Relaxed structures from a DFT study of Mn substituting for Al at the Σ3 (111)[1-10] symmetric tilt grain boundary in CsCl-type RhAl

They can include metastable forms and reference structures, such as a clean host or a free molecule. Learned potentials proposed many of the starting structures, and made any amorphous part.

A periodic cell (Al63MnRh64, net moment 4.9 μB), relaxed in r2SCAN:
128
Lattice="11.9142 0 0 0 11.9142 0 0 0 11.9142" pbc="T T T"
Rh 5.961 0.001 0.001
Rh 8.93 0 0.001
Rh 5.961 2.978 0.001
Rh 8.931 2.978 0.001
Rh -0.001 5.961 0.001
Rh 2.977 5.961 0.001
Rh 5.957 5.958 0.001
Rh 8.934 5.958 0.001
Rh 0 8.931 0.001
Rh 2.977 8.931 0.001
Rh 5.957 8.935 0.001
Rh 8.934 8.935 0.001
Mn 1.488 1.489 1.49
Al 4.447 1.489 1.49
Al 7.445 1.489 1.49
Al 10.444 1.489 1.49
Al 1.488 4.448 1.49
Al 4.468 4.469 1.49
Al 7.445 4.467 1.49
Al 10.423 4.469 1.49
Al 1.488 7.446 1.49
Al 4.465 7.446 1.49
Al 7.445 7.446 1.49
Al 10.425 7.446 1.49
Al 1.488 10.445 1.49
Al 4.468 10.424 1.49
Al 7.445 10.426 1.49
Al 10.423 10.424 1.49
Rh 5.96 0.001 2.979
Rh 8.93 0.001 2.979
Rh 3.001 3 3.002
Rh 5.961 2.978 2.979
Rh 8.93 2.978 2.979
Rh 11.891 3 3.002
Rh 0 5.961 2.979
Rh 2.977 5.961 2.979
Rh 5.957 5.958 2.979
Rh 8.934 5.958 2.979
Rh 0 8.931 2.979
Rh 2.977 8.931 2.979
Rh 5.957 8.935 2.979
Rh 8.934 8.935 2.979
Rh 3 11.892 3.001
Rh 11.891 11.892 3.002
Al 1.488 1.489 4.448
Al 4.468 1.489 4.469
Al 7.445 1.489 4.467
Al 10.423 1.489 4.469
Al 1.488 4.468 4.469
Al 4.469 4.47 4.471
Al 7.445 4.467 4.467
Al 10.422 4.47 4.471
Al 1.488 7.446 4.467
Al 4.465 7.446 4.467
Al 7.445 7.446 4.468
Al 10.425 7.446 4.467
Al 1.488 10.424 4.469
Al 4.469 10.422 4.471
Al 7.445 10.426 4.467
Al 10.422 10.422 4.471
Rh 0 0.001 5.962
Rh 2.977 0.001 5.962
Rh 5.957 0 5.959
Rh 8.934 0 5.959
Rh 0 2.978 5.962
Rh 2.977 2.978 5.962
Rh 5.957 2.978 5.958
Rh 8.934 2.978 5.959
Rh -0.001 5.958 5.958
Rh 2.977 5.958 5.958
Rh 5.956 5.957 5.958
Rh 8.935 5.957 5.958
Rh -0.001 8.935 5.958
Rh 2.977 8.935 5.958
Rh 5.956 8.935 5.958
Rh 8.935 8.935 5.958
Al 1.488 1.489 7.447
Al 4.465 1.489 7.447
Al 7.445 1.489 7.447
Al 10.425 1.489 7.447
Al 1.488 4.467 7.447
Al 4.465 4.467 7.447
Al 7.445 4.468 7.447
Al 10.425 4.467 7.447
Al 1.488 7.446 7.447
Al 4.467 7.446 7.447
Al 7.445 7.446 7.447
Al 10.424 7.446 7.447
Al 1.488 10.426 7.447
Al 4.465 10.426 7.447
Al 7.445 10.425 7.447
Al 10.425 10.426 7.447
Rh -0.001 0.001 8.932
Rh 2.977 0.001 8.932
Rh 5.957 0 8.935
Rh 8.934 0 8.935
Rh -0.001 2.978 8.932
Rh 2.977 2.978 8.932
Rh 5.957 2.978 8.935
Rh 8.934 2.978 8.935
Rh -0.001 5.958 8.935
Rh 2.977 5.958 8.935
Rh 5.956 5.957 8.936
Rh 8.935 5.957 8.936
Rh -0.001 8.935 8.935
Rh 2.977 8.935 8.935
Rh 5.956 8.936 8.936
Rh 8.935 8.936 8.936
Al 1.488 1.489 10.445
Al 4.468 1.489 10.424
Al 7.445 1.489 10.427
Al 10.423 1.489 10.424
Al 1.488 4.469 10.425
Al 4.469 4.47 10.423
Al 7.445 4.467 10.427
Al 10.421 4.47 10.423
Al 1.488 7.446 10.427
Al 4.465 7.446 10.427
Al 7.445 7.446 10.425
Al 10.425 7.446 10.427
Al 1.488 10.424 10.425
Al 4.469 10.422 10.423
Al 7.445 10.426 10.427
Al 10.421 10.422 10.423
Rh 3 3 11.892
Rh 11.891 3.001 11.892
Rh 3 11.892 11.892
Rh 11.89 11.892 11.892

A periodic cell (Al55MnRh56, net moment 5 μB), relaxed in r2SCAN with the first 20 atoms held:
112
Lattice="8.4246 0 0 4.2123 7.2959 0 0 0 24.8671" pbc="T T T"
Rh 2.106 1.216 0
Rh 6.318 1.216 0
Rh 4.212 4.864 0
Rh 8.425 4.864 0
Al 0 0 1.223
Al 4.212 0 1.223
Al 2.106 3.648 1.223
Al 6.318 3.648 1.223
Rh 4.212 2.432 1.934
Rh 8.425 2.432 1.934
Rh 6.318 6.08 1.934
Rh 10.531 6.08 1.934
Rh 4.212 2.432 22.933
Rh 8.425 2.432 22.933
Rh 6.318 6.08 22.933
Rh 10.531 6.08 22.933
Al 0 0 23.644
Al 4.212 0 23.644
Al 2.106 3.648 23.644
Al 6.318 3.648 23.644
Al 2.106 1.216 2.713
Al 6.318 1.216 2.713
Al 4.212 4.864 2.713
Al 8.424 4.864 2.711
Rh 0 -0.001 3.675
Rh 2.106 3.648 3.676
Rh 6.319 3.648 3.676
Rh 8.425 7.294 3.676
Al 4.212 2.431 4.481
Al 8.425 2.43 4.481
Al 6.318 6.079 4.481
Al 10.531 6.079 4.481
Rh 2.104 1.213 5.356
Rh 6.321 1.213 5.356
Rh 4.212 4.865 5.356
Rh 8.425 4.863 5.357
Al 2.106 3.645 6.217
Al 6.318 3.645 6.217
Al 4.212 7.293 6.219
Al 8.425 7.294 6.218
Rh 4.212 2.429 7.051
Rh 8.425 2.423 7.068
Rh 6.314 6.079 7.068
Rh 10.535 6.079 7.068
Al 2.118 1.218 7.971
Al 6.307 1.218 7.971
Al 4.212 4.846 7.972
Al 8.425 4.86 7.955
Rh 6.348 3.66 8.75
Rh 10.501 3.66 8.75
Rh 4.212 7.291 8.751
Rh 8.425 7.258 8.75
Mn 4.212 2.427 9.736
Al 8.425 2.43 9.723
Al 6.322 6.073 9.724
Al 10.528 6.073 9.724
Rh 2.071 1.191 10.528
Rh 6.354 1.191 10.528
Rh 4.213 4.898 10.528
Rh 8.425 4.859 10.534
Al 4.212 0.015 11.204
Al 2.123 3.633 11.204
Al 6.301 3.633 11.204
Al 4.212 7.29 11.216
Rh 4.212 2.43 12.479
Rh 8.424 2.437 12.451
Rh 6.323 6.076 12.451
Rh 10.526 6.076 12.451
Al 2.103 3.643 13.653
Al 6.321 3.643 13.653
Al 4.212 7.289 13.659
Al 8.424 7.286 13.653
Rh 2.104 1.209 14.37
Rh 6.319 1.209 14.37
Rh 4.212 4.859 14.37
Rh 8.424 4.858 14.37
Al 4.212 2.426 15.148
Al 8.424 2.426 15.145
Al 6.318 6.074 15.145
Al 10.53 6.074 15.145
Rh 2.105 3.643 16.112
Rh 6.319 3.643 16.112
Rh 4.212 7.29 16.113
Rh 8.424 7.29 16.112
Al 2.106 1.211 16.913
Al 6.318 1.211 16.913
Al 4.212 4.859 16.913
Al 8.424 4.859 16.914
Rh 4.212 2.428 17.793
Rh 8.424 2.428 17.794
Rh 6.318 6.076 17.794
Rh 10.531 6.076 17.794
Al 2.106 3.645 18.651
Al 6.318 3.645 18.651
Al 4.212 7.293 18.651
Al 8.424 7.293 18.651
Rh 2.106 1.214 19.508
Rh 6.318 1.214 19.508
Rh 4.212 4.862 19.508
Rh 8.424 4.862 19.508
Al 4.212 2.431 20.388
Al 8.425 2.431 20.388
Al 6.318 6.078 20.388
Al 10.531 6.079 20.388
Rh 2.106 3.647 21.19
Rh 6.318 3.647 21.19
Rh 4.212 7.295 21.19
Rh 8.424 7.295 21.19
Al 2.106 1.216 22.157
Al 6.319 1.216 22.158
Al 4.212 4.864 22.157
Al 8.425 4.864 22.157

A periodic cell (Al55MnRh56, net moment 5 μB), relaxed in r2SCAN with the first 20 atoms held:
112
Lattice="8.4246 0 0 4.2123 7.2959 0 0 0 24.8671" pbc="T T T"
Rh 2.106 1.216 0
Rh 6.318 1.216 0
Rh 4.212 4.864 0
Rh 8.425 4.864 0
Al 0 0 1.223
Al 4.212 0 1.223
Al 2.106 3.648 1.223
Al 6.318 3.648 1.223
Rh 4.212 2.432 1.934
Rh 8.425 2.432 1.934
Rh 6.318 6.08 1.934
Rh 10.531 6.08 1.934
Rh 4.212 2.432 22.933
Rh 8.425 2.432 22.933
Rh 6.318 6.08 22.933
Rh 10.531 6.08 22.933
Al 0 0 23.644
Al 4.212 0 23.644
Al 2.106 3.648 23.644
Al 6.318 3.648 23.644
Al 2.106 1.216 2.712
Al 6.318 1.216 2.712
Al 4.212 4.864 2.712
Al 8.424 4.864 2.711
Rh 0 0 3.677
Rh 4.212 0 3.676
Rh 2.106 3.647 3.676
Rh 6.318 3.647 3.676
Al 4.212 2.431 4.479
Al 8.425 2.431 4.48
Al 6.318 6.079 4.48
Al 10.531 6.079 4.48
Rh 2.107 1.215 5.357
Rh 6.318 1.215 5.357
Rh 4.212 4.862 5.357
Rh 8.425 4.862 5.353
Al 2.105 3.646 6.217
Al 6.319 3.646 6.217
Al 4.212 7.293 6.216
Al 8.425 7.293 6.217
Rh 4.212 2.429 7.071
Rh 8.425 2.431 7.068
Rh 6.321 6.074 7.068
Rh 10.528 6.075 7.068
Al 2.106 1.211 7.955
Al 6.319 1.211 7.955
Al 4.212 4.86 7.956
Al 8.425 4.859 7.953
Rh 4.212 7.292 8.732
Rh 6.324 3.646 8.75
Rh 10.525 3.646 8.75
Rh 8.425 7.284 8.75
Al 4.213 2.427 9.713
Al 8.425 2.41 9.739
Al 6.304 6.083 9.739
Al 10.545 6.083 9.739
Rh 2.132 1.225 10.491
Rh 6.293 1.225 10.491
Rh 4.213 4.83 10.491
Rh 8.425 4.858 10.495
Al 2.104 3.644 11.212
Al 6.32 3.644 11.212
Al 8.425 7.288 11.212
Mn 4.212 7.291 11.273
Rh 4.212 2.431 12.444
Rh 8.425 2.502 12.454
Rh 6.382 6.042 12.455
Rh 10.467 6.042 12.455
Al 6.322 3.644 13.656
Al 10.527 3.644 13.656
Al 4.212 7.288 13.659
Al 8.424 7.285 13.656
Rh 2.104 1.209 14.363
Rh 6.319 1.209 14.363
Rh 4.212 4.859 14.364
Rh 8.424 4.858 14.395
Al 4.212 2.426 15.14
Al 8.424 2.426 15.145
Al 6.318 6.074 15.145
Al 10.53 6.074 15.145
Rh 2.108 3.641 16.116
Rh 6.316 3.641 16.116
Rh 4.212 7.291 16.113
Rh 8.424 7.293 16.116
Al 2.107 1.211 16.91
Al 6.317 1.212 16.91
Al 4.212 4.858 16.91
Al 8.424 4.859 16.921
Rh 4.212 2.428 17.795
Rh 8.424 2.426 17.795
Rh 6.317 6.076 17.796
Rh 10.532 6.076 17.796
Al 2.106 3.644 18.651
Al 6.318 3.644 18.651
Al 4.212 7.293 18.652
Al 8.424 7.294 18.651
Rh 2.106 1.214 19.508
Rh 6.318 1.214 19.508
Rh 4.212 4.862 19.509
Rh 8.424 4.862 19.51
Al 4.212 2.431 20.388
Al 8.424 2.43 20.388
Al 6.318 6.079 20.388
Al 10.531 6.079 20.388
Rh 2.106 3.647 21.19
Rh 6.318 3.647 21.19
Rh 4.212 7.295 21.19
Rh 8.424 7.295 21.19
Al 2.106 1.216 22.157
Al 6.318 1.216 22.157
Al 4.212 4.864 22.157
Al 8.425 4.864 22.158

A slab (Al55MnRh56, net moment 4 μB), relaxed in r2SCAN with the first 20 atoms held:
112
Lattice="8.4246 0 0 4.2123 7.2959 0 0 0 36.31" pbc="T T F"
Rh 4.208 2.438 16.63
Rh 8.42 2.438 16.63
Rh 6.314 6.086 16.63
Rh 10.526 6.086 16.63
Al 4.208 0.006 17.323
Al 8.421 0.006 17.323
Al 6.314 3.654 17.323
Al 10.527 3.654 17.323
Rh 2.102 1.222 18.542
Rh 6.314 1.222 18.542
Rh 4.208 4.87 18.542
Rh 8.42 4.87 18.542
Al 4.208 0.006 19.759
Al 8.421 0.006 19.759
Al 6.314 3.654 19.759
Al 10.527 3.654 19.759
Rh 4.208 2.438 20.448
Rh 8.42 2.438 20.448
Rh 6.314 6.086 20.448
Rh 10.526 6.086 20.448
Rh 4.205 2.438 6.501
Rh 8.417 2.438 6.501
Rh 6.311 6.086 6.501
Rh 10.524 6.086 6.501
Al 4.205 0.007 7.135
Al 8.417 0.007 7.135
Al 6.311 3.655 7.135
Al 10.524 3.655 7.135
Rh 2.099 1.223 8.092
Rh 6.311 1.223 8.092
Rh 4.205 4.87 8.092
Rh 8.417 4.871 8.092
Al 4.205 2.439 8.888
Al 8.418 2.439 8.888
Al 6.311 6.087 8.888
Al 10.524 6.087 8.888
Rh 4.205 0.006 9.8
Rh 8.418 0.006 9.8
Rh 6.311 3.654 9.8
Rh 10.524 3.654 9.8
Al 2.099 1.222 10.591
Al 6.312 1.222 10.591
Al 4.205 4.87 10.591
Al 8.418 4.87 10.591
Rh 4.206 2.438 11.5
Rh 8.418 2.438 11.5
Rh 6.312 6.086 11.5
Rh 10.524 6.086 11.5
Al 4.206 0.005 12.32
Al 8.418 0.005 12.32
Al 6.312 3.653 12.32
Al 10.524 3.653 12.32
Rh 2.1 1.222 13.199
Rh 6.312 1.222 13.199
Rh 4.206 4.87 13.199
Rh 8.418 4.87 13.199
Al 4.207 2.437 14.073
Al 8.419 2.437 14.073
Al 6.313 6.085 14.073
Al 10.525 6.085 14.073
Rh 4.207 0.005 14.877
Rh 8.419 0.005 14.877
Rh 6.313 3.654 14.877
Rh 10.525 3.654 14.877
Al 2.101 1.222 15.833
Al 6.313 1.222 15.833
Al 4.207 4.87 15.833
Al 8.42 4.87 15.833
Al 2.101 1.221 21.247
Al 6.315 1.221 21.247
Al 4.208 4.87 21.247
Al 8.42 4.869 21.248
Rh 4.208 0.004 22.201
Rh 8.42 0.004 22.204
Rh 6.314 3.652 22.201
Rh 10.526 3.653 22.201
Al 4.208 2.436 23.012
Al 8.42 2.435 23.013
Al 6.313 6.085 23.013
Al 10.527 6.085 23.013
Rh 2.1 1.219 23.876
Rh 6.316 1.219 23.876
Rh 4.208 4.87 23.876
Rh 8.42 4.868 23.879
Al 4.208 0.004 24.75
Al 8.42 0.004 24.772
Al 6.314 3.651 24.751
Al 10.527 3.651 24.751
Rh 4.208 2.436 25.587
Rh 8.42 2.437 25.589
Rh 6.314 6.083 25.589
Rh 10.526 6.083 25.589
Al 2.101 1.219 26.472
Al 6.316 1.219 26.472
Al 4.208 4.869 26.472
Al 8.42 4.868 26.48
Rh 8.42 0.004 27.286
Rh 6.321 3.656 27.255
Rh 10.519 3.657 27.255
Rh 8.42 7.292 27.254
Al 4.208 2.435 28.29
Al 8.42 2.421 28.308
Al 6.301 6.092 28.309
Al 10.54 6.092 28.309
Rh 2.127 1.235 28.951
Rh 6.289 1.235 28.951
Rh 4.208 4.839 28.953
Rh 8.42 4.869 28.974
Al 4.208 0.001 29.802
Al 6.317 3.652 29.803
Al 10.524 3.652 29.803
Mn 8.42 0.003 29.99

A slab (Al55MnRh56, net moment 3.3 μB), relaxed in r2SCAN with the first 20 atoms held:
112
Lattice="8.4246 0 0 4.2123 7.2959 0 0 0 36.31" pbc="T T F"
Rh 4.208 2.438 16.63
Rh 8.42 2.438 16.63
Rh 6.314 6.086 16.63
Rh 10.526 6.086 16.63
Al 4.208 0.006 17.323
Al 8.421 0.006 17.323
Al 6.314 3.654 17.323
Al 10.527 3.654 17.323
Rh 2.102 1.222 18.542
Rh 6.314 1.222 18.542
Rh 4.208 4.87 18.542
Rh 8.42 4.87 18.542
Al 4.208 0.006 19.759
Al 8.421 0.006 19.759
Al 6.314 3.654 19.759
Al 10.527 3.654 19.759
Rh 4.208 2.438 20.448
Rh 8.42 2.438 20.448
Rh 6.314 6.086 20.448
Rh 10.526 6.086 20.448
Rh 4.208 2.438 6.501
Rh 8.42 2.438 6.501
Rh 6.314 6.085 6.501
Rh 10.526 6.085 6.501
Al 4.208 0.007 7.135
Al 8.42 0.007 7.135
Al 6.314 3.655 7.135
Al 10.526 3.655 7.135
Rh 2.102 1.222 8.092
Rh 6.314 1.222 8.092
Rh 4.208 4.87 8.092
Rh 8.42 4.87 8.092
Al 4.208 2.438 8.888
Al 8.42 2.438 8.888
Al 6.314 6.086 8.888
Al 10.526 6.086 8.888
Rh 4.208 0.006 9.8
Rh 8.42 0.006 9.8
Rh 6.314 3.654 9.8
Rh 10.526 3.654 9.8
Al 2.102 1.221 10.591
Al 6.314 1.221 10.591
Al 4.208 4.869 10.591
Al 8.42 4.869 10.591
Rh 4.208 2.438 11.5
Rh 8.42 2.438 11.5
Rh 6.314 6.086 11.5
Rh 10.526 6.086 11.5
Al 4.208 0.005 12.32
Al 8.42 0.005 12.32
Al 6.314 3.653 12.32
Al 10.526 3.653 12.32
Rh 2.102 1.222 13.199
Rh 6.314 1.222 13.199
Rh 4.208 4.87 13.199
Rh 8.42 4.87 13.199
Al 4.208 2.437 14.073
Al 8.42 2.437 14.073
Al 6.314 6.085 14.073
Al 10.526 6.085 14.073
Rh 4.208 0.005 14.877
Rh 8.42 0.005 14.877
Rh 6.314 3.653 14.877
Rh 10.526 3.653 14.877
Al 2.102 1.222 15.834
Al 6.314 1.222 15.834
Al 4.208 4.87 15.834
Al 8.42 4.869 15.834
Al 2.102 1.222 21.248
Al 6.314 1.222 21.248
Al 4.208 4.869 21.248
Al 8.42 4.869 21.247
Rh 4.208 0.005 22.2
Rh 8.42 0.005 22.2
Rh 6.314 3.653 22.201
Rh 10.526 3.653 22.201
Al 4.208 2.437 23.022
Al 8.42 2.437 23.011
Al 6.314 6.085 23.011
Al 10.526 6.085 23.011
Rh 2.101 1.22 23.875
Rh 6.315 1.22 23.875
Rh 4.208 4.87 23.875
Rh 8.42 4.869 23.877
Al 4.208 0.009 24.754
Al 8.42 0.004 24.756
Al 6.311 3.65 24.753
Al 10.53 3.65 24.753
Rh 4.208 2.437 25.593
Rh 8.42 2.432 25.582
Rh 6.31 6.087 25.581
Rh 10.53 6.087 25.581
Al 2.116 1.228 26.485
Al 6.3 1.228 26.485
Al 4.208 4.852 26.485
Al 8.42 4.868 26.469
Rh 8.42 0.004 27.265
Rh 6.326 3.659 27.258
Rh 10.515 3.659 27.258
Rh 8.42 7.287 27.26
Al 8.42 2.443 28.28
Al 6.319 6.081 28.279
Al 10.522 6.081 28.279
Mn 4.208 2.437 28.438
Rh 2.057 1.195 28.973
Rh 6.359 1.195 28.973
Rh 4.208 4.918 28.973
Rh 8.42 4.869 28.964
Al 4.208 0.006 29.794
Al 8.42 0.005 29.824
Al 6.314 3.65 29.793
Al 10.527 3.65 29.793

A slab (Al55MnRh56, net moment 4.8 μB), relaxed in r2SCAN with the first 20 atoms held:
112
Lattice="8.4246 0 0 4.2123 7.2959 0 0 0 36.31" pbc="T T F"
Rh 4.208 2.438 16.63
Rh 8.42 2.438 16.63
Rh 6.314 6.086 16.63
Rh 10.526 6.086 16.63
Al 4.208 0.006 17.323
Al 8.421 0.006 17.323
Al 6.314 3.654 17.323
Al 10.527 3.654 17.323
Rh 2.102 1.222 18.542
Rh 6.314 1.222 18.542
Rh 4.208 4.87 18.542
Rh 8.42 4.87 18.542
Al 4.208 0.006 19.759
Al 8.421 0.006 19.759
Al 6.314 3.654 19.759
Al 10.527 3.654 19.759
Rh 4.208 2.438 20.448
Rh 8.42 2.438 20.448
Rh 6.314 6.086 20.448
Rh 10.526 6.086 20.448
Rh 4.207 2.437 6.453
Rh 8.42 2.451 6.49
Rh 6.326 6.078 6.49
Rh 10.514 6.078 6.49
Al 4.207 0.018 7.142
Al 8.42 0.006 7.114
Al 2.112 3.647 7.141
Al 6.303 3.647 7.141
Rh 2.078 1.208 8.069
Rh 6.337 1.208 8.069
Rh 4.207 4.897 8.069
Rh 8.42 4.869 8.086
Mn 4.208 2.437 8.866
Al 8.42 2.437 8.884
Al 6.313 6.085 8.884
Al 10.526 6.085 8.884
Rh 8.42 0.005 9.8
Rh 6.335 3.665 9.8
Rh 10.505 3.665 9.8
Rh 8.42 7.276 9.8
Al 2.114 1.228 10.575
Al 6.301 1.228 10.575
Al 4.208 4.854 10.575
Al 8.42 4.869 10.596
Rh 4.208 2.437 11.516
Rh 8.42 2.433 11.502
Rh 6.31 6.087 11.502
Rh 10.53 6.087 11.502
Al 4.208 0.005 12.317
Al 8.42 0.004 12.316
Al 6.313 3.652 12.317
Al 10.526 3.652 12.317
Rh 2.099 1.22 13.202
Rh 6.317 1.22 13.202
Rh 4.208 4.873 13.202
Rh 8.42 4.869 13.202
Al 4.208 2.437 14.073
Al 8.42 2.436 14.071
Al 6.313 6.085 14.071
Al 10.527 6.085 14.071
Rh 4.208 0.004 14.878
Rh 8.42 0.005 14.88
Rh 6.314 3.653 14.878
Rh 10.525 3.653 14.878
Al 2.101 1.221 15.831
Al 6.314 1.221 15.831
Al 4.208 4.87 15.831
Al 8.42 4.869 15.833
Al 2.102 1.222 21.247
Al 6.314 1.222 21.247
Al 4.208 4.87 21.247
Al 8.42 4.87 21.247
Rh 4.208 0.005 22.202
Rh 8.42 0.005 22.202
Rh 6.314 3.653 22.202
Rh 10.526 3.653 22.202
Al 4.208 2.437 23.013
Al 8.42 2.437 23.013
Al 6.314 6.085 23.013
Al 10.526 6.085 23.013
Rh 2.101 1.221 23.878
Rh 6.314 1.221 23.878
Rh 4.208 4.869 23.878
Rh 8.42 4.869 23.878
Al 4.208 0.005 24.754
Al 8.42 0.005 24.754
Al 6.314 3.653 24.754
Al 10.526 3.653 24.754
Rh 4.208 2.437 25.588
Rh 8.42 2.437 25.588
Rh 6.314 6.085 25.588
Rh 10.526 6.085 25.588
Al 2.101 1.221 26.476
Al 6.314 1.221 26.476
Al 4.208 4.869 26.476
Al 8.42 4.869 26.476
Rh 4.208 0.006 27.26
Rh 8.42 0.006 27.26
Rh 6.314 3.654 27.26
Rh 10.526 3.654 27.26
Al 4.208 2.438 28.317
Al 8.42 2.438 28.317
Al 6.314 6.086 28.317
Al 10.526 6.086 28.317
Rh 2.102 1.223 28.96
Rh 6.314 1.223 28.961
Rh 4.208 4.871 28.96
Rh 8.42 4.871 28.961
Al 4.208 0.006 29.818
Al 8.42 0.006 29.818
Al 6.314 3.654 29.818
Al 10.526 3.654 29.818
